Crystal record: Ta3Mo8 (C2/m)

The starting structure is a guess, made by putting other elements into another crystal's structure, and relaxing or resizing it with learned potentials.

How was it computed?
We optimised the atoms and lattice with plane-wave r2SCAN in our DFT code, keeping the symmetry. We then ran the hybrid HSE06 (our DFT code) on the result. For comparison we relaxed it with PBEsol (our DFT code) and the machine-learned potential PET-MAD-S 1.6.

Computing times, on virtual CPUs of a shared AMD EPYC server
Method | k-points | One run
r2SCAN (our DFT code) | 8×8×6 | 92 s on 2 CPUs
r2SCAN (VASP) | 8×8×6 | not given
PBEsol (our DFT code) | 8×8×6 | 1.9 min on 1 CPU
r2SCAN+rVV10 (our DFT code) | 8×8×6 | 59 s on 2 CPUs
HSE06 (our DFT code) | 8×8×6 | 1.7 min on 12 CPUs
PET-MAD-S 1.6 | n/a | under 1 s on 1 CPU
One run is the wall time to compute the 11-atom cell from scratch, at fixed geometry with those k-points, plus any analysis of its bands, orbitals and charges, which differs between methods.

HSE06 tends to make a metal's bands too wide and its moments too large, so a GGA is often nearer to measurement. The density of states is a broadened average over interpolated bands, and can be 20% or more from the value at the Fermi level itself.

Where are the atoms?
data_Ta3Mo8
_symmetry_space_group_name_H-M 'C2/m'
_symmetry_Int_Tables_number 12
_cell_length_a 13.153
_cell_length_b 4.502
_cell_length_c 6.956
_cell_angle_alpha 90
_cell_angle_beta 120.16
_cell_angle_gamma 90
loop_
_atom_site_label
_atom_site_fract_x
_atom_site_fract_y
_atom_site_fract_z
Mo1 0.0879 0 0.4566
Mo2 0.8168 0 0.0947
Mo3 0.6363 0 0.1789
Mo4 0.4565 0 0.2715
Ta1 0 0 0
Ta2 0.2715 0 0.3633

What does the calculation predict?
Property | r2SCAN | HSE06 | PBEsol | PET-MAD-S 1.6
Formation energy (eV/atom) | −0.144 | n/a | −0.137 | −0.130
Volume per atom (Å³) | 16.19 | n/a | 15.87 | 16.28
Bulk modulus (GPa) | n/a | n/a | 263 | 180
Density of states within 0.4 eV of E_F (states/eV per atom) | 0.47 | 0.39 | 0.50 | n/a
Shear modulus (GPa) | n/a | n/a | 116 | 93
Debye temperature from elasticity (K) | n/a | n/a | 404 | 362
Highest phonon at Γ (cm⁻¹) | n/a | n/a | 260 | 237

It has no band gap in r2SCAN, and the states at the Fermi level are mainly Mo d. It has none in HSE06 either.

What is known of its stability?
At 0 K, PBEsol finds no imaginary vibration at the zone centre.